Relaxed structures: F-43m ZnSe(111)A on P-3m1 CaCd2Sb2(0001)

4 cells of ZnSe(111)A on 3 of CaCd2Sb2(0001), with [1-10] along [1-100]; the film is strained by +1.2% and +1.2% in the plane and −0.6% along its normal. The learned potential PET-MAD placed the film on the substrate, for up to three pairs of terminations. DFT then relaxed up to 6 Å on each side of the interface, with the rest of the substrate held and the rest of the film rigid, and the same atoms of each slab alone.

The interface (9 Ca, 18 Cd, 18 Sb, 28 Se and 28 Zn atoms), relaxed in r2SCAN+rVV10:
101
Lattice="0 8.0813 0 -6.9986 -4.0407 0 0 0 57.6" pbc="T T F"
Cd -4.668 -2.693 7.268
Cd -2.335 1.348 7.268
Cd -0.002 5.389 7.268
Sb -2.335 -1.343 7.811
Sb -4.668 2.697 7.811
Sb -0.002 2.697 7.811
Ca -4.665 0 9.775
Ca 0.001 0 9.775
Ca -2.332 4.041 9.775
Sb -4.666 -2.694 11.546
Sb -2.333 1.347 11.546
Sb 0 5.388 11.546
Cd -2.333 -1.347 12.56
Cd -4.666 2.694 12.56
Cd 0 2.694 12.56
Cd -4.666 -2.694 14.524
Cd -2.333 1.347 14.524
Cd 0 5.388 14.524
Sb -2.333 -1.347 15.539
Sb -4.666 2.694 15.539
Sb 0 2.694 15.539
Ca -4.666 0 17.332
Ca 0 0 17.332
Ca -2.333 4.041 17.332
Sb -4.666 -2.694 19.125
Sb -2.333 1.347 19.125
Sb 0 5.388 19.125
Cd -2.333 -1.347 20.139
Cd -4.666 2.694 20.139
Cd 0 2.694 20.139
Cd -4.666 -2.694 22.103
Cd -2.333 1.347 22.103
Cd 0 5.388 22.103
Sb -6.995 -1.348 23.086
Sb -4.663 2.693 23.099
Sb -2.329 6.732 23.107
Ca -4.679 0.016 24.879
Ca -6.975 4.048 24.881
Ca -2.334 4.015 24.878
Sb -6.879 1.402 26.798
Sb -2.445 1.426 26.806
Sb -4.677 5.265 26.797
Cd -2.323 6.735 26.971
Cd -6.997 -1.35 27.07
Cd -4.668 2.696 28.603
Zn -4.619 -1.654 29.4
Zn -1.469 0.79 29.41
Zn -0.924 4.917 29.413
Se -0.004 2.696 30.139
Se -3.763 0.538 30.161
Se -6.996 2.987 30.161
Se -3.261 4.564 30.157
Zn -3.59 0.62 32.592
Zn 0 2.699 32.642
Zn -3.405 4.672 32.589
Zn -0.011 6.849 32.593
Se -5.758 -3.323 33.383
Se -2.337 -1.343 33.386
Se -5.907 0.725 33.382
Se -2.339 2.612 33.382
Zn -5.833 -3.357 35.829
Zn -2.334 -1.336 35.829
Zn -5.833 0.684 35.829
Zn -2.334 2.705 35.829
Se -4.667 -1.337 36.62
Se -1.167 0.684 36.62
Se -4.667 2.704 36.62
Se -1.167 4.724 36.62
Zn -4.666 -1.336 39.067
Zn -1.167 0.684 39.067
Zn -4.666 2.705 39.067
Zn -1.167 4.725 39.067
Se -3.5 0.684 39.858
Se -0.001 2.704 39.858
Se -3.5 4.724 39.858
Se -0.001 6.745 39.858
Zn -3.5 0.684 42.306
Zn -0.001 2.705 42.306
Zn -3.5 4.725 42.306
Zn -0.001 6.745 42.306
Se -5.833 -3.357 43.096
Se -2.334 -1.337 43.096
Se -5.833 0.684 43.096
Se -2.334 2.704 43.096
Zn -5.833 -3.357 45.544
Zn -2.334 -1.336 45.544
Zn -5.833 0.684 45.544
Zn -2.334 2.705 45.544
Se -1.164 0.682 46.29
Se -4.672 2.704 46.285
Se -1.165 4.726 46.285
Se -4.672 -1.334 46.427
Zn -1.085 0.544 48.722
Zn -4.83 2.7 48.712
Zn -1.085 4.871 48.713
Zn -4.696 -1.305 48.9
Se -3.46 0.741 49.64
Se -0.086 2.704 49.648
Se -3.479 4.691 49.594
Se -6.996 2.703 49.735
Zn -2.363 2.736 50.352

The strained slab of F-43m ZnSe(111)A alone (28 Se and 28 Zn atoms), relaxed in r2SCAN+rVV10:
56
Lattice="0 8.0813 0 -6.9986 -4.0407 0 0 0 33.6" pbc="T T F"
Zn -4.502 -1.339 6.644
Zn -1.252 0.547 6.644
Zn -1.253 4.862 6.648
Se -3.593 0.835 6.708
Se -6.832 2.704 6.71
Se -3.592 4.567 6.708
Se -0.002 2.703 6.751
Zn -3.507 0.69 9.158
Zn -6.991 2.703 9.16
Zn -0.002 2.702 9.241
Zn -3.507 4.711 9.159
Se -5.833 -3.364 9.993
Se -2.337 -1.341 9.98
Se -5.833 0.685 9.993
Se -2.34 2.699 9.993
Zn -5.835 -3.359 12.433
Zn -2.335 -1.338 12.433
Zn -5.835 0.682 12.433
Zn -2.335 2.702 12.433
Se -4.668 -1.339 13.223
Se -1.169 0.681 13.223
Se -4.668 2.702 13.223
Se -1.169 4.722 13.223
Zn -4.668 -1.338 15.671
Zn -1.169 0.682 15.671
Zn -4.668 2.702 15.671
Zn -1.169 4.723 15.671
Se -3.502 0.681 16.462
Se -0.002 2.702 16.462
Se -3.502 4.722 16.462
Se -0.002 6.742 16.462
Zn -3.502 0.682 18.909
Zn -0.002 2.702 18.909
Zn -3.502 4.723 18.909
Zn -0.002 6.743 18.909
Se -5.835 -3.359 19.7
Se -2.335 -1.339 19.7
Se -5.835 0.681 19.7
Se -2.335 2.702 19.7
Zn -5.835 -3.359 22.148
Zn -2.335 -1.338 22.148
Zn -5.835 0.682 22.148
Zn -2.335 2.702 22.148
Se -1.165 0.679 22.894
Se -4.673 2.701 22.889
Se -1.167 4.724 22.888
Se -4.673 -1.337 23.031
Zn -1.087 0.541 25.326
Zn -4.831 2.697 25.315
Zn -1.087 4.868 25.317
Zn -4.697 -1.307 25.504
Se -3.461 0.739 26.244
Se -3.481 4.688 26.198
Se -0.087 2.702 26.252
Se 0.001 6.741 26.339
Zn -2.364 2.734 26.956

The interface (9 Ca, 18 Cd, 18 Sb, 28 Se and 28 Zn atoms), relaxed in r2SCAN+rVV10:
101
Lattice="0 8.0813 0 -6.9986 -4.0407 0 0 0 56" pbc="T T F"
Cd -4.668 -2.693 6.549
Cd -2.335 1.348 6.549
Cd -0.002 5.389 6.549
Sb -2.335 -1.343 7.092
Sb -4.668 2.697 7.092
Sb -0.002 2.697 7.092
Ca -4.665 0 9.056
Ca 0.001 0 9.056
Ca -2.332 4.041 9.056
Sb -4.666 -2.694 10.826
Sb -2.333 1.347 10.826
Sb 0 5.388 10.826
Cd -2.333 -1.347 11.841
Cd -4.666 2.694 11.841
Cd 0 2.694 11.841
Cd -4.666 -2.694 13.805
Cd -2.333 1.347 13.805
Cd 0 5.388 13.805
Sb -2.333 -1.347 14.819
Sb -4.666 2.694 14.819
Sb 0 2.694 14.819
Ca -4.666 0 16.612
Ca 0 0 16.612
Ca -2.333 4.041 16.612
Sb -4.666 -2.694 18.405
Sb -2.333 1.347 18.405
Sb 0 5.388 18.405
Cd -2.333 -1.347 19.42
Cd -4.666 2.694 19.42
Cd 0 2.694 19.42
Cd -4.666 -2.694 21.384
Cd -2.333 1.347 21.384
Cd 0 5.388 21.384
Sb -6.987 -1.306 22.404
Sb -4.628 2.672 22.383
Sb -2.359 6.717 22.394
Ca -6.976 4.038 23.936
Ca -4.636 0.031 24.187
Ca -2.367 4.047 24.345
Sb -1.609 1.221 26.187
Sb -0.364 6.062 26.187
Sb -5.118 4.725 26.272
Cd -3.927 2.44 26.739
Cd -0.234 3.415 26.667
Cd -2.929 6.212 26.718
Se -4.735 -0.024 27.025
Zn -1.373 1.697 28.864
Zn -4.81 4.316 28.911
Zn -0.821 5.993 28.863
Zn -4.682 -0.039 29.479
Se -3.589 2.116 29.893
Se -0.096 3.856 29.885
Se -3.341 6.038 29.894
Se -0.012 8.042 29.923
Zn -3.5 2.014 32.345
Zn -0.029 4.014 32.336
Zn -3.494 6.024 32.345
Zn -0.01 8.058 32.362
Se -5.842 -2.046 33.129
Se -2.342 -0.025 33.129
Se -5.842 1.995 33.129
Se -2.342 4.016 33.129
Zn -5.841 -2.045 35.577
Zn -2.342 -0.025 35.577
Zn -5.841 1.996 35.577
Zn -2.342 4.016 35.577
Se -4.675 -0.025 36.367
Se -1.176 1.995 36.367
Se -4.675 4.016 36.367
Se -1.176 6.036 36.367
Zn -4.675 -0.025 38.815
Zn -1.176 1.996 38.815
Zn -4.675 4.016 38.815
Zn -1.176 6.036 38.815
Se -3.509 1.995 39.606
Se -0.009 4.016 39.606
Se -3.509 6.036 39.606
Se -0.009 8.056 39.606
Zn -3.509 1.996 42.053
Zn -0.009 4.016 42.053
Zn -3.509 6.036 42.053
Zn -0.009 8.057 42.053
Se -5.842 -2.046 42.844
Se -2.342 -0.025 42.844
Se -5.842 1.995 42.844
Se -2.342 4.016 42.844
Zn -5.836 -2.064 45.295
Zn -2.348 -0.023 45.281
Zn -5.835 2.014 45.295
Zn -2.368 4.018 45.296
Se -4.697 -0.026 46.09
Se -1.173 2.009 46.09
Se -4.681 4.016 46.062
Se -1.172 6.024 46.088
Zn -4.175 -0.024 48.464
Zn -1.436 1.561 48.464
Zn -4.681 4.018 48.516
Zn -1.437 6.476 48.462
Se -3.535 2.03 49.467
Se -6.976 4.017 49.462
Se -3.535 6.004 49.469

The strained slab of F-43m ZnSe(111)A alone (28 Se and 28 Zn atoms), relaxed in r2SCAN+rVV10:
56
Lattice="0 8.0813 0 -6.9986 -4.0407 0 0 0 35.84" pbc="T T F"
Se -2.343 -0.011 6.884
Zn -4.394 -0.019 8.394
Zn -1.317 1.761 8.399
Zn -1.322 6.289 8.394
Se -0.016 4.016 8.934
Zn -4.681 4.014 9.296
Se -3.521 2.011 9.508
Se -6.995 4.019 9.508
Se -3.523 6.025 9.498
Zn -0.014 4.016 11.554
Zn -3.513 2.004 11.929
Zn -3.512 6.033 11.921
Zn 0 8.057 11.927
Se -5.842 -2.044 12.617
Se -2.343 -0.023 12.617
Se -5.842 1.997 12.617
Se -2.343 4.017 12.617
Zn -5.842 -2.043 15.065
Zn -2.343 -0.023 15.065
Zn -5.842 1.997 15.065
Zn -2.343 4.018 15.065
Se -4.676 -0.024 15.855
Se -1.176 1.997 15.855
Se -4.676 4.017 15.855
Se -1.176 6.037 15.855
Zn -4.676 -0.023 18.303
Zn -1.176 1.997 18.303
Zn -4.676 4.018 18.303
Zn -1.176 6.038 18.303
Se -3.509 1.997 19.094
Se -0.01 4.017 19.094
Se -3.509 6.038 19.094
Se -0.01 8.058 19.094
Zn -3.509 1.997 21.541
Zn -0.01 4.018 21.541
Zn -3.509 6.038 21.541
Zn -0.01 8.058 21.541
Se -5.842 -2.044 22.332
Se -2.343 -0.023 22.332
Se -5.842 1.997 22.332
Se -2.343 4.017 22.332
Zn -5.836 -2.062 24.783
Zn -2.348 -0.021 24.769
Zn -5.835 2.016 24.783
Zn -2.368 4.02 24.784
Se -4.681 4.018 25.55
Se -4.697 -0.024 25.578
Se -1.173 2.011 25.578
Se -1.173 6.025 25.576
Zn -1.438 6.478 27.95
Zn -4.176 -0.022 27.952
Zn -1.437 1.563 27.952
Zn -4.681 4.02 28.004
Se -3.536 2.032 28.954
Se -6.976 4.019 28.95
Se -3.535 6.005 28.956
